Relaxed crystal structures

Sr3NiSi5 (P-62m), relaxed in r2SCAN:
{"group": "P-62m", "cell": {"a": 7.015, "c": 4.699}, "sites": [["Ni", "1a", 0, 0, 0], ["Si", "2c", "1/3", "2/3", 0], ["Si", "3f", 0.319, 0, 0], ["Sr", "3g", 0.6666, 0, 0.5]]}

ZrSi4 (Cmcm), relaxed in r2SCAN:
{"group": "Cmcm", "cell": {"a": 3.741, "b": 26.998, "c": 3.632}, "sites": [["Zr", "4c", 0, 0.1712, 0.25], ["Si", "4c", 0, 0.7489, 0.25], ["Si", "4c", 0, 0.3658, 0.25], ["Si", "4c", 0, 0.5784, 0.25], ["Si", "4c", 0, 0.0263, 0.25]]}

Li2NiSi2 (P-3m1), relaxed in r2SCAN:
{"group": "P-3m1", "cell": {"a": 3.855, "c": 5.561}, "sites": [["Ni", "1a", 0, 0, 0], ["Si", "2d", "1/3", "2/3", 0.1238], ["Li", "2d", "1/3", "2/3", 0.6405]]}

Li2NiSi2 (P-3m1), relaxed in PBEsol:
{"group": "P-3m1", "cell": {"a": 3.846, "c": 5.517}, "sites": [["Ni", "1a", 0, 0, 0], ["Si", "2d", "1/3", "2/3", 0.1259], ["Li", "2d", "1/3", "2/3", 0.6397]]}

Ca3NiSi6 (P-3m1), relaxed in PBEsol:
{"group": "P-3m1", "cell": {"a": 3.826, "c": 15.748}, "sites": [["Ni", "1a", 0, 0, 0], ["Si", "2d", "1/3", "2/3", 0.0427], ["Ca", "2d", "1/3", "2/3", 0.8326], ["Si", "2c", 0, 0, 0.3041], ["Si", "2d", "1/3", "2/3", 0.6347], ["Ca", "1b", 0, 0, 0.5]]}

Ca3NiSi6 (R-3m), relaxed in r2SCAN:
{"group": "R-3m", "cell": {"a": 3.854, "c": 48.768}, "sites": [["Ni", "3a", 0, 0, 0], ["Si", "6c", 0, 0, 0.3199], ["Ca", "6c", 0, 0, 0.0587], ["Si", "6c", 0, 0, 0.4363], ["Si", "6c", 0, 0, 0.1225], ["Ca", "3b", 0, 0, 0.5]]}

Ca3NiSi6 (R3m), relaxed in r2SCAN:
{"group": "R3m", "cell": {"a": 3.853, "c": 47.774}, "sites": [["Ni", "3a", 0, 0, 0], ["Si", "3a", 0, 0, 0.6844], ["Ca", "3a", 0, 0, 0.0617], ["Si", "3a", 0, 0, 0.4411], ["Si", "3a", 0, 0, 0.1269], ["Ca", "3a", 0, 0, 0.8366], ["Si", "3a", 0, 0, 0.5481], ["Si", "3a", 0, 0, 0.9015], ["Ca", "3a", 0, 0, 0.6137], ["Si", "3a", 0, 0, 0.3239]]}
